Relaxed structures from a DFT study of interstitial Na at the intrinsic stacking fault on (111) in BN (F-43m)

They can include metastable forms and reference structures, such as a clean host or a free molecule. Learned potentials proposed many of the starting structures, and made any amorphous part.

A guest at one site (B132N132Na, charge +1), relaxed in r2SCAN:
265
Lattice="7.6573 -4.4209 0 0 8.8419 0 0 0 22.9619" pbc="T T T"
N 3.828 -2.21 1.53
N 6.381 -2.21 1.53
N 0 0.001 1.53
N 2.552 0.001 1.53
N 5.104 0.001 1.53
N 1.276 2.21 1.53
N 3.829 2.211 1.53
N 6.382 2.211 1.53
N 0 4.421 1.53
N 2.553 4.421 1.53
N 5.105 4.422 1.53
N 1.276 6.631 1.53
B 5.104 -2.946 2.042
B 1.276 -0.736 2.043
B 3.828 -0.736 2.041
B 6.38 -0.736 2.042
B 0 1.474 2.043
B 2.552 1.474 2.043
B 5.106 1.475 2.042
B 1.276 3.683 2.041
B 3.83 3.685 2.042
B 6.382 3.685 2.041
B 0 5.894 2.042
B 2.552 5.894 2.042
N 5.102 -2.945 3.609
N 7.656 -2.946 3.611
N 1.276 -0.737 3.611
N 3.827 -0.735 3.608
N 6.378 -0.735 3.609
N 2.553 1.474 3.611
N 5.107 1.476 3.609
N 1.276 3.682 3.608
N 3.831 3.686 3.609
N 6.383 3.686 3.608
N 0 5.892 3.609
N 2.552 5.892 3.609
B 6.377 -3.681 4.118
B 5.099 -1.47 4.118
B 7.653 -1.471 4.118
B 1.276 0.737 4.124
B 3.832 0.74 4.118
B 6.381 0.737 4.123
B 2.556 2.949 4.118
B 5.111 2.951 4.118
B 1.276 5.152 4.118
B 3.829 5.158 4.123
B 0 7.364 4.118
B 2.552 7.364 4.118
N 6.373 -3.678 5.687
N 5.095 -1.467 5.689
N 7.648 -1.469 5.687
N 1.276 0.737 5.699
N 3.837 0.743 5.687
N 6.381 0.737 5.698
N 2.562 2.952 5.687
N 5.115 2.954 5.689
N 1.276 5.146 5.689
N 3.829 5.158 5.698
N 0.001 7.358 5.687
N 2.551 7.358 5.687
B 6.361 -2.198 6.181
B 2.568 -0.009 6.186
B 5.107 0.005 6.211
B 7.652 0 6.211
B 1.276 2.229 6.186
B 3.849 2.223 6.181
B 6.384 2.207 6.211
B 2.558 4.42 6.211
B 5.103 4.426 6.211
B 7.642 4.412 6.186
B 1.276 6.608 6.181
B 3.825 6.628 6.211
N 2.618 -0.037 7.733
N 1.276 2.286 7.733
N 7.592 4.383 7.733
N 6.312 -2.17 7.763
N 5.109 0.01 7.792
N 7.647 -0.001 7.792
N 6.387 2.202 7.792
N 3.898 2.251 7.762
N 2.563 4.42 7.792
N 5.101 4.431 7.792
N 1.276 6.552 7.762
N 3.822 6.623 7.792
B 7.483 -2.847 8.236
B 2.726 1.574 8.236
B 1.276 7.905 8.236
B 3.851 -0.749 8.311
B 6.365 -0.707 8.32
B 7.64 1.446 8.32
B 5.138 1.473 8.32
B 1.276 3.71 8.311
B 3.844 3.714 8.32
B 6.359 3.672 8.311
B 2.57 5.867 8.32
B 5.072 5.894 8.32
Na 1.276 0.737 8.858
N 7.582 -2.904 9.947
N 3.824 -0.734 9.887
N 6.37 -0.726 9.887
N 2.627 1.517 9.947
N 5.12 1.479 9.887
N 7.654 1.459 9.887
N 1.276 3.679 9.887
N 3.84 3.695 9.887
N 6.386 3.687 9.887
N 2.556 5.88 9.887
N 5.09 5.9 9.887
N 1.276 8.019 9.947
B 5.097 -1.469 10.421
B 7.637 -1.45 10.44
B 3.859 0.743 10.44
B 6.381 0.737 10.422
B 7.647 2.918 10.44
B 2.573 2.971 10.44
B 5.112 2.952 10.421
B 1.276 5.149 10.421
B 3.829 5.158 10.422
B 6.351 5.164 10.44
B 2.562 7.339 10.44
B 1.276 0.737 10.646
N 5.104 -1.473 11.994
N 7.655 -1.466 12.007
N 3.836 0.736 12.007
N 6.381 0.737 11.994
N 5.105 2.948 11.994
N 7.652 2.942 12.007
N 2.555 2.955 12.007
N 1.276 5.158 11.994
N 3.829 5.158 11.994
N 6.374 5.157 12.007
N 2.557 7.363 12.007
N 1.276 0.737 12.08
B 3.834 -0.739 12.538
B 6.377 -0.732 12.534
B 5.11 1.475 12.534
B 7.655 1.469 12.534
B 1.276 3.69 12.538
B 3.832 3.689 12.534
B 6.376 3.682 12.538
B 2.554 5.89 12.534
B 5.099 5.896 12.534
B 7.634 -2.933 12.563
B 2.576 1.488 12.563
B 1.276 8.078 12.564
N 5.102 -2.946 14.099
N 7.651 -2.943 14.11
N 3.829 -0.737 14.101
N 6.379 -0.735 14.099
N 2.559 1.478 14.11
N 5.107 1.475 14.099
N 1.276 3.685 14.101
N 3.831 3.686 14.099
N 6.38 3.684 14.101
N 0 5.892 14.099
N 2.553 5.892 14.099
N 1.276 8.098 14.111
B 5.104 -1.473 14.628
B 7.655 -1.469 14.632
B 1.276 0.737 14.635
B 3.834 0.737 14.632
B 6.381 0.737 14.627
B 5.105 2.948 14.628
B 7.654 2.943 14.632
B 2.555 2.952 14.632
B 1.276 5.158 14.628
B 3.829 5.158 14.627
B 6.376 5.158 14.632
B 2.555 7.364 14.632
N 2.554 -1.475 16.181
N 5.105 -1.474 16.18
N 1.276 0.737 16.181
N 3.83 0.737 16.181
N 6.381 0.737 16.18
N -0.001 2.949 16.181
N 2.553 2.949 16.181
N 5.104 2.947 16.18
N 7.656 2.946 16.181
N 1.276 5.158 16.18
N 3.829 5.158 16.18
N 6.379 5.158 16.181
B 3.829 -2.211 16.703
B 6.38 -2.21 16.703
B 2.554 0 16.703
B 5.106 0 16.703
B 1.276 2.212 16.703
B 3.829 2.211 16.703
B 6.38 2.21 16.703
B 0 4.422 16.703
B 2.552 4.422 16.703
B 5.104 4.421 16.703
B 7.656 4.421 16.703
B 1.276 6.631 16.703
N 3.829 -2.21 18.258
N 6.381 -2.21 18.257
N 0 0 18.257
N 2.553 0 18.257
N 5.105 0 18.258
N 1.276 2.211 18.257
N 3.829 2.211 18.257
N 6.381 2.211 18.258
N 0 4.422 18.258
N 2.552 4.422 18.258
N 5.104 4.421 18.258
N 1.276 6.632 18.257
B 5.105 -2.947 18.777
B 1.276 -0.737 18.777
B 3.829 -0.737 18.777
B 6.381 -0.736 18.777
B 0 1.474 18.777
B 2.552 1.474 18.777
B 5.105 1.474 18.777
B 1.276 3.685 18.777
B 3.828 3.684 18.777
B 6.381 3.684 18.777
B 0 5.895 18.777
B 2.552 5.895 18.777
N 5.105 -2.947 20.335
N 1.276 -0.736 20.335
N 3.829 -0.737 20.335
N 6.381 -0.737 20.335
N 0 1.474 20.335
N 2.552 1.474 20.335
N 5.105 1.474 20.335
N 1.276 3.684 20.335
N 3.828 3.684 20.335
N 6.381 3.684 20.335
N 0 5.895 20.335
N 2.552 5.895 20.335
B 6.381 -3.684 20.852
B 2.552 -1.473 20.852
B 5.105 -1.473 20.852
B 1.276 0.737 20.852
B 3.829 0.737 20.852
B 6.381 0.737 20.852
B 0 2.948 20.852
B 2.552 2.948 20.852
B 5.105 2.948 20.852
B 1.276 5.158 20.852
B 3.829 5.158 20.852
B 0 7.369 20.852
N 6.381 -3.684 22.413
N 2.552 -1.473 22.413
N 5.105 -1.473 22.413
N 1.276 0.737 22.413
N 3.828 0.737 22.413
N 6.381 0.737 22.413
N 0 2.947 22.413
N 2.552 2.947 22.413
N 5.105 2.948 22.413
N 1.276 5.158 22.413
N 3.829 5.158 22.413
N 0 7.369 22.413
B 3.828 -2.21 22.927
B 6.381 -2.21 22.928
B 0 0 22.928
B 2.552 0 22.928
B 5.105 0.001 22.927
B 1.276 2.211 22.927
B 3.829 2.211 22.928
B 6.381 2.211 22.928
B 0 4.421 22.927
B 2.552 4.421 22.928
B 5.105 4.421 22.927
B 1.276 6.632 22.928
